Relaxed structures: Fm-3m CaS(100) on P-62m CaAgP(10-10)

5 cells of CaS(100) on 3 of CaAgP(10-10), with [011] along [0001]; the film is strained by +4.6% and +3.8% in the plane and −1.4% along its normal. The learned potential PET-MAD placed the film on the substrate, for up to three pairs of terminations. DFT then relaxed up to 6 Å on each side of the interface, with the rest of the substrate held and the rest of the film rigid, and the same atoms of each slab alone.

The interface (36 Ag, 71 Ca, 36 P and 35 S atoms), relaxed in r2SCAN+rVV10:
178
Lattice="4.1728 0 0 0 21.012 0 0 0 56" pbc="T T F"
P 0.003 0.016 7.138
Ca 4.172 2.828 7.147
P 0.003 7.02 7.138
Ca 4.172 9.832 7.147
P 0.003 14.024 7.138
Ca 4.172 16.836 7.147
Ag 2.088 5.462 7.287
Ag 2.088 12.466 7.287
Ag 2.088 19.47 7.287
Ag 2.083 0.912 8.614
Ag 2.083 7.916 8.614
Ag 2.083 14.92 8.614
P 2.087 3.493 9.018
P 2.087 10.497 9.018
P 2.087 17.501 9.018
Ca 4.172 5.591 9.622
Ca 4.172 12.595 9.622
Ca 4.172 19.599 9.622
Ca 4.172 2.028 10.648
Ca 4.172 9.032 10.648
Ca 4.172 16.036 10.648
P 2.086 -0.001 11.159
P 2.086 7.003 11.159
P 2.086 14.007 11.159
Ag 2.086 4.381 11.628
Ag 2.086 11.385 11.628
Ag 2.086 18.389 11.628
Ag 2.086 1.744 13.151
P 0 3.502 13.151
Ca 0 6.391 13.151
Ag 2.086 8.747 13.151
P 0 10.506 13.151
Ca 0 13.395 13.151
Ag 2.086 15.751 13.151
P 0 17.51 13.151
Ca 0 20.399 13.151
Ag 2.086 4.381 14.674
Ag 2.086 11.385 14.674
Ag 2.086 18.389 14.674
P 2.086 0 15.173
P 2.086 7.004 15.173
P 2.086 14.008 15.173
Ca 0 2.057 15.653
Ca 0 9.061 15.653
Ca 0 16.065 15.653
Ca 0 5.559 16.714
Ca 0 12.563 16.714
Ca 0 19.567 16.714
P 2.086 3.502 17.195
P 2.086 10.506 17.195
P 2.086 17.51 17.195
Ag 2.086 0.879 17.694
Ag 2.086 7.883 17.694
Ag 2.086 14.887 17.694
P 0 0 19.217
Ca 0 2.889 19.217
Ag 2.086 5.245 19.217
P 0 7.004 19.217
Ca 0 9.893 19.217
Ag 2.086 12.249 19.217
P 0 14.008 19.217
Ca 0 16.897 19.217
Ag 2.086 19.253 19.217
Ag 2.086 0.879 20.74
Ag 2.086 7.883 20.74
Ag 2.086 14.887 20.74
P 2.086 3.502 21.238
P 2.086 10.506 21.238
P 2.086 17.51 21.238
Ca 0 5.559 21.719
Ca 0 12.563 21.719
Ca 0 19.567 21.719
Ca 0 2.057 22.78
Ca 0 9.061 22.78
Ca 0 16.065 22.78
P 2.086 0 23.26
P 2.086 7.004 23.26
P 2.086 14.008 23.26
Ag 2.086 4.381 23.759
Ag 2.086 11.385 23.759
Ag 2.086 18.389 23.759
Ag 2.085 1.749 25.226
P 0.001 3.545 25.188
P 4.167 17.496 25.236
Ca 0.003 6.422 25.267
Ag 2.09 8.771 25.255
P 0.003 10.52 25.26
Ag 2.075 15.729 25.282
Ca 4.169 20.382 25.28
Ca 4.168 13.388 25.373
Ag 2.089 4.468 26.722
Ag 2.071 18.435 26.734
Ag 2.088 11.407 26.832
P 2.083 20.995 27.25
P 2.091 6.985 27.281
P 2.078 13.962 27.497
Ca 0 2.251 27.636
Ca 0.007 9.073 27.749
Ca 4.133 16.173 27.773
Ca 0.007 5.58 28.932
P 2.076 17.659 29.14
Ca 4.169 19.578 29.097
P 2.094 3.671 29.192
P 2.101 10.386 29.2
Ca 0.017 12.322 29.19
Ag 2.084 1.238 29.339
Ag 2.082 7.825 29.707
Ag 1.976 15.203 29.717
S 0.02 7.09 31.519
Ca 2.158 9.777 31.93
Ca 2.13 17.78 31.92
Ca 2.115 4.832 31.954
S 0.098 15.537 31.959
S 0.035 19.928 31.97
S 0.063 11.696 32.136
Ca 2.124 1.004 32.242
S 0.032 2.931 32.254
Ca 2.163 13.6 32.273
Ca 0.043 7.237 34.712
S 2.127 5.216 34.809
S 2.137 9.356 34.755
Ca 0.065 15.702 34.833
S 2.142 17.75 34.801
Ca 0.045 19.851 34.824
S 2.129 0.905 34.94
Ca 0.041 3.066 34.908
Ca 0.057 11.472 34.886
S 2.148 13.586 34.943
Ca 2.136 0.959 37.653
S 0.05 3.06 37.653
Ca 2.136 5.161 37.653
S 0.05 7.262 37.653
Ca 2.136 9.364 37.653
S 0.05 11.465 37.653
Ca 2.136 13.566 37.653
S 0.05 15.667 37.653
Ca 2.136 17.768 37.653
S 0.05 19.869 37.653
S 2.136 0.959 40.455
Ca 0.05 3.06 40.455
S 2.136 5.161 40.455
Ca 0.05 7.262 40.455
S 2.136 9.364 40.455
Ca 0.05 11.465 40.455
S 2.136 13.566 40.455
Ca 0.05 15.667 40.455
S 2.136 17.768 40.455
Ca 0.05 19.869 40.455
Ca 2.136 0.959 43.257
S 0.05 3.06 43.257
Ca 2.136 5.161 43.257
S 0.05 7.262 43.257
Ca 2.136 9.364 43.257
S 0.05 11.465 43.257
Ca 2.136 13.566 43.257
S 0.05 15.667 43.257
Ca 2.136 17.768 43.257
S 0.05 19.869 43.257
S 2.135 0.958 46.048
S 2.135 5.16 46.048
S 2.135 9.363 46.048
S 2.135 13.565 46.048
S 2.135 17.768 46.048
Ca 0.052 3.059 46.079
Ca 0.052 7.261 46.079
Ca 0.052 11.464 46.079
Ca 0.052 15.666 46.079
Ca 0.052 19.869 46.079
Ca 2.139 0.955 48.789
Ca 2.139 5.157 48.789
Ca 2.139 9.36 48.789
Ca 2.139 13.562 48.789
Ca 2.139 17.765 48.789
S 0.051 3.058 48.877
S 0.051 7.26 48.877
S 0.051 11.463 48.877
S 0.051 15.665 48.877
S 0.051 19.868 48.877

The strained slab of Fm-3m CaS(100) alone (35 Ca and 35 S atoms), relaxed in r2SCAN+rVV10:
70
Lattice="4.1728 0 0 0 21.012 0 0 0 30.24" pbc="T T F"
S 0.044 3.055 6.697
S 0.044 7.258 6.697
S 0.044 11.46 6.697
S 0.044 15.663 6.697
S 0.044 19.865 6.697
Ca 2.132 0.952 6.786
Ca 2.132 5.154 6.786
Ca 2.132 9.357 6.786
Ca 2.132 13.559 6.786
Ca 2.132 17.762 6.786
S 2.129 0.956 9.528
Ca 0.044 3.055 9.497
S 2.129 5.158 9.528
Ca 0.044 7.258 9.497
S 2.129 9.361 9.528
Ca 0.044 11.46 9.497
S 2.129 13.563 9.528
Ca 0.044 15.663 9.497
S 2.129 17.765 9.528
Ca 0.044 19.865 9.497
Ca 2.131 0.956 12.318
S 0.044 3.058 12.318
Ca 2.131 5.159 12.318
S 0.044 7.26 12.318
Ca 2.131 9.361 12.318
S 0.044 11.462 12.318
Ca 2.131 13.564 12.318
S 0.044 15.665 12.318
Ca 2.131 17.766 12.318
S 0.044 19.867 12.318
S 2.131 0.956 15.12
Ca 0.044 3.058 15.12
S 2.131 5.159 15.12
Ca 0.044 7.26 15.12
S 2.131 9.361 15.12
Ca 0.044 11.462 15.12
S 2.131 13.564 15.12
Ca 0.044 15.665 15.12
S 2.131 17.766 15.12
Ca 0.044 19.867 15.12
Ca 2.131 0.956 17.922
S 0.044 3.058 17.922
Ca 2.131 5.159 17.922
S 0.044 7.26 17.922
Ca 2.131 9.361 17.922
S 0.044 11.462 17.922
Ca 2.131 13.564 17.922
S 0.044 15.665 17.922
Ca 2.131 17.766 17.922
S 0.044 19.867 17.922
S 2.129 0.956 20.713
Ca 0.047 3.057 20.744
S 2.129 5.158 20.713
Ca 0.047 7.259 20.744
S 2.129 9.36 20.713
Ca 0.047 11.462 20.744
S 2.129 13.563 20.713
Ca 0.047 15.664 20.744
S 2.129 17.765 20.713
Ca 0.047 19.866 20.744
Ca 2.133 0.953 23.455
S 0.045 3.056 23.543
Ca 2.133 5.155 23.455
S 0.045 7.258 23.543
Ca 2.133 9.357 23.455
S 0.045 11.46 23.543
Ca 2.133 13.56 23.455
S 0.045 15.663 23.543
Ca 2.133 17.762 23.455
S 0.045 19.865 23.543

The interface (36 Ag, 71 Ca, 36 P and 35 S atoms), relaxed in r2SCAN+rVV10:
178
Lattice="4.1728 0 0 0 21.012 0 0 0 56" pbc="T T F"
Ca 4.171 1.841 6.753
Ca 4.171 8.845 6.753
Ca 4.171 15.849 6.753
P 2.083 0.095 7.206
P 2.083 7.099 7.206
P 2.083 14.103 7.206
Ag 2.081 4.626 7.841
Ag 2.081 11.63 7.841
Ag 2.081 18.634 7.841
P 0 3.505 9.131
P 0 10.509 9.131
P 0 17.513 9.131
Ag 2.085 1.779 9.229
Ca 4.17 6.436 9.161
Ag 2.085 8.783 9.229
Ca 4.17 13.44 9.161
Ag 2.085 15.787 9.229
Ca 4.17 20.444 9.161
Ag 2.085 4.391 10.744
Ag 2.085 11.395 10.744
Ag 2.085 18.399 10.744
P 2.085 0.011 11.247
P 2.085 7.015 11.247
P 2.085 14.019 11.247
Ca 0 2.057 11.694
Ca 0 9.061 11.694
Ca 0 16.065 11.694
Ca 0 5.559 12.755
Ca 0 12.563 12.755
Ca 0 19.567 12.755
P 2.086 3.502 13.236
P 2.086 10.506 13.236
P 2.086 17.51 13.236
Ag 2.086 0.879 13.735
Ag 2.086 7.883 13.735
Ag 2.086 14.887 13.735
P 0 0 15.258
Ca 0 2.889 15.258
Ag 2.086 5.245 15.258
P 0 7.004 15.258
Ca 0 9.893 15.258
Ag 2.086 12.249 15.258
P 0 14.008 15.258
Ca 0 16.897 15.258
Ag 2.086 19.253 15.258
Ag 2.086 0.879 16.78
Ag 2.086 7.883 16.78
Ag 2.086 14.887 16.78
P 2.086 3.502 17.279
P 2.086 10.506 17.279
P 2.086 17.51 17.279
Ca 0 5.559 17.76
Ca 0 12.563 17.76
Ca 0 19.567 17.76
Ca 0 2.057 18.821
Ca 0 9.061 18.821
Ca 0 16.065 18.821
P 2.086 0 19.301
P 2.086 7.004 19.301
P 2.086 14.008 19.301
Ag 2.086 4.381 19.8
Ag 2.086 11.385 19.8
Ag 2.086 18.389 19.8
Ag 2.086 1.744 21.323
P 0 3.502 21.323
Ca 0 6.391 21.323
Ag 2.086 8.747 21.323
P 0 10.506 21.323
Ca 0 13.395 21.323
Ag 2.086 15.751 21.323
P 0 17.51 21.323
Ca 0 20.399 21.323
Ag 2.086 4.381 22.846
Ag 2.086 11.385 22.846
Ag 2.086 18.389 22.846
P 2.086 0 23.345
P 2.086 7.004 23.345
P 2.086 14.008 23.345
Ca 0 2.057 23.825
Ca 0 9.061 23.825
Ca 0 16.065 23.825
Ca 0 5.554 24.911
Ca 0 12.561 24.91
Ca 0 19.538 24.851
P 2.086 3.506 25.338
P 2.087 10.495 25.365
P 2.086 17.509 25.352
Ag 2.085 0.867 25.764
Ag 2.091 7.85 25.858
Ag 2.086 14.9 25.853
P 4.172 -0.001 27.307
Ag 2.087 19.297 27.338
Ca 4.172 2.864 27.357
Ag 2.085 5.238 27.4
Ca 0 9.867 27.44
Ag 2.087 12.29 27.363
P 4.171 6.935 27.528
P 0.001 14.075 27.454
Ca 4.172 17.001 27.464
Ag 2.084 0.986 28.639
Ag 2.085 8.045 28.805
Ag 2.085 15.215 28.784
P 2.086 3.39 29.346
P 2.087 10.566 29.364
P 2.087 17.739 29.43
Ca 0 12.402 29.778
Ca 0.001 19.598 29.782
Ca 4.172 5.134 29.876
Ca 2.09 2.273 32.136
S 0.001 20.971 32.231
Ca 2.089 10.412 32.298
S 0.002 8.362 32.442
S 0.002 12.764 32.428
S 0.002 4.436 32.513
Ca 2.089 14.887 32.516
Ca 2.089 18.724 32.509
S 0.003 16.816 32.581
Ca 2.088 6.462 32.701
Ca 0.002 0.068 35.141
S 2.088 2.158 35.119
S 2.089 10.567 35.19
Ca 0.002 12.663 35.227
Ca 0.002 4.223 35.261
S 2.088 6.375 35.337
Ca 0.002 8.509 35.258
S 2.089 14.748 35.272
Ca 0.003 16.86 35.296
S 2.089 18.992 35.256
S 0.002 0.062 38.045
Ca 2.089 2.163 38.045
S 0.002 4.265 38.045
Ca 2.089 6.366 38.045
S 0.002 8.467 38.045
Ca 2.089 10.568 38.045
S 0.002 12.669 38.045
Ca 2.089 14.771 38.045
S 0.002 16.872 38.045
Ca 2.089 18.973 38.045
Ca 0.002 0.062 40.847
S 2.089 2.163 40.847
Ca 0.002 4.265 40.847
S 2.089 6.366 40.847
Ca 0.002 8.467 40.847
S 2.089 10.568 40.847
Ca 0.002 12.669 40.847
S 2.089 14.771 40.847
Ca 0.002 16.872 40.847
S 2.089 18.973 40.847
S 0.002 0.062 43.649
Ca 2.089 2.163 43.649
S 0.002 4.265 43.649
Ca 2.089 6.366 43.649
S 0.002 8.467 43.649
Ca 2.089 10.568 43.649
S 0.002 12.669 43.649
Ca 2.089 14.771 43.649
S 0.002 16.872 43.649
Ca 2.089 18.973 43.649
S 2.087 2.163 46.44
S 2.087 6.365 46.44
S 2.087 10.568 46.44
S 2.087 14.77 46.44
S 2.087 18.972 46.44
Ca 0.004 0.061 46.471
Ca 0.004 4.264 46.471
Ca 0.004 8.466 46.471
Ca 0.004 12.669 46.471
Ca 0.004 16.871 46.471
Ca 2.091 2.16 49.182
Ca 2.091 6.362 49.182
Ca 2.091 10.565 49.182
Ca 2.091 14.767 49.182
Ca 2.091 18.969 49.182
S 0.003 0.06 49.27
S 0.003 4.263 49.27
S 0.003 8.465 49.27
S 0.003 12.668 49.27
S 0.003 16.87 49.27

The interface (36 Ag, 71 Ca, 36 P and 35 S atoms), relaxed in r2SCAN+rVV10:
178
Lattice="4.1728 0 0 0 21.012 0 0 0 56" pbc="T T F"
Ag 2.085 1.207 7.035
Ag 2.085 8.211 7.035
Ag 2.085 15.215 7.035
P 2.087 3.642 7.301
P 2.087 10.646 7.301
P 2.087 17.65 7.301
Ca 0.001 5.488 7.56
Ca 0.001 12.492 7.56
Ca 0.001 19.496 7.56
Ca 4.171 2.212 8.844
Ca 4.171 9.216 8.844
Ca 4.171 16.22 8.844
P 2.086 6.979 9.245
P 2.086 13.983 9.245
P 2.086 20.987 9.245
Ag 2.081 4.417 9.792
Ag 2.081 11.421 9.792
Ag 2.081 18.425 9.792
Ag 2.087 1.753 11.292
Ca 4.172 6.405 11.261
Ag 2.087 8.757 11.292
Ca 4.172 13.409 11.261
Ag 2.087 15.761 11.292
Ca 4.172 20.413 11.261
P 0.002 3.528 11.358
P 0.002 10.532 11.358
P 0.002 17.536 11.358
Ag 2.086 4.381 12.803
Ag 2.086 11.385 12.803
Ag 2.086 18.389 12.803
P 2.086 0 13.302
P 2.086 7.004 13.302
P 2.086 14.008 13.302
Ca 0 2.057 13.783
Ca 0 9.061 13.783
Ca 0 16.065 13.783
Ca 0 5.559 14.844
Ca 0 12.563 14.844
Ca 0 19.567 14.844
P 2.086 3.502 15.324
P 2.086 10.506 15.324
P 2.086 17.51 15.324
Ag 2.086 0.879 15.823
Ag 2.086 7.883 15.823
Ag 2.086 14.887 15.823
P 0 0 17.346
Ca 0 2.889 17.346
Ag 2.086 5.245 17.346
P 0 7.004 17.346
Ca 0 9.893 17.346
Ag 2.086 12.249 17.346
P 0 14.008 17.346
Ca 0 16.897 17.346
Ag 2.086 19.253 17.346
Ag 2.086 0.879 18.869
Ag 2.086 7.883 18.869
Ag 2.086 14.887 18.869
P 2.086 3.502 19.368
P 2.086 10.506 19.368
P 2.086 17.51 19.368
Ca 0 5.559 19.848
Ca 0 12.563 19.848
Ca 0 19.567 19.848
Ca 0 2.057 20.909
Ca 0 9.061 20.909
Ca 0 16.065 20.909
P 2.086 0 21.39
P 2.086 7.004 21.39
P 2.086 14.008 21.39
Ag 2.086 4.381 21.889
Ag 2.086 11.385 21.889
Ag 2.086 18.389 21.889
Ag 2.086 1.744 23.412
P 0 3.502 23.412
Ca 0 6.391 23.412
Ag 2.086 8.747 23.412
P 0 10.506 23.412
Ca 0 13.395 23.412
Ag 2.086 15.751 23.412
P 0 17.51 23.412
Ca 0 20.399 23.412
Ag 2.075 4.397 24.933
Ag 2.091 18.358 24.863
Ag 2.101 11.388 24.963
P 2.083 0.009 25.354
P 2.089 6.992 25.427
P 2.104 14.009 25.415
Ca 4.15 2.057 25.915
Ca 0.016 16.021 25.905
Ca 0.01 9.048 25.968
Ca 0.004 19.526 26.793
Ca 4.159 5.539 27.023
Ca 0.031 12.63 27.02
P 2.095 17.513 27.401
P 2.022 3.445 27.647
P 2.101 10.55 27.563
Ag 2.041 0.822 27.829
Ag 2.092 7.887 27.963
Ag 2.117 15.015 27.992
P 0.026 20.846 29.224
P 0.03 7.101 29.318
Ag 2.147 12.585 29.322
Ag 2.108 19.388 29.257
Ca 4.155 17.136 29.357
Ca 4.011 2.535 29.485
Ag 2.054 5.38 29.505
Ca 4.154 9.882 29.494
P 0.078 14.234 29.467
S 2.386 17.992 31.779
S 2.364 9.951 31.892
Ca 0.315 20.443 31.95
S 2.505 1.747 32.068
Ca 0.438 7.579 32.08
Ca 0.284 12.119 32.225
S 2.485 5.595 32.288
Ca 0.314 15.753 32.271
Ca 0.446 3.727 32.483
S 2.369 13.938 32.456
S 0.354 20.34 34.833
Ca 2.463 1.435 34.934
S 0.357 7.766 34.943
Ca 2.422 9.856 34.901
Ca 2.42 18.209 34.862
Ca 2.46 5.714 35.044
S 0.324 11.882 35.013
S 0.327 16.174 35.003
S 0.379 3.545 35.095
Ca 2.41 13.995 35.091
S 2.434 1.437 37.788
Ca 0.348 3.538 37.788
S 2.434 5.639 37.788
Ca 0.348 7.74 37.788
S 2.434 9.842 37.788
Ca 0.348 11.943 37.788
S 2.434 14.044 37.788
Ca 0.348 16.145 37.788
S 2.434 18.246 37.788
Ca 0.348 20.348 37.788
Ca 2.434 1.437 40.59
S 0.348 3.538 40.59
Ca 2.434 5.639 40.59
S 0.348 7.74 40.59
Ca 2.434 9.842 40.59
S 0.348 11.943 40.59
Ca 2.434 14.044 40.59
S 0.348 16.145 40.59
Ca 2.434 18.246 40.59
S 0.348 20.348 40.59
S 2.434 1.437 43.392
Ca 0.348 3.538 43.392
S 2.434 5.639 43.392
Ca 0.348 7.74 43.392
S 2.434 9.842 43.392
Ca 0.348 11.943 43.392
S 2.434 14.044 43.392
Ca 0.348 16.145 43.392
S 2.434 18.246 43.392
Ca 0.348 20.348 43.392
Ca 2.436 1.436 46.213
S 0.346 3.537 46.182
Ca 2.436 5.638 46.213
S 0.346 7.74 46.182
Ca 2.436 9.841 46.213
S 0.346 11.942 46.182
Ca 2.436 14.043 46.213
S 0.346 16.145 46.182
Ca 2.436 18.246 46.213
S 0.346 20.347 46.182
Ca 0.35 3.534 48.924
Ca 0.35 7.737 48.924
Ca 0.35 11.939 48.924
Ca 0.35 16.142 48.924
Ca 0.35 20.344 48.924
S 2.435 1.435 49.012
S 2.435 5.637 49.012
S 2.435 9.84 49.012
S 2.435 14.042 49.012
S 2.435 18.244 49.012
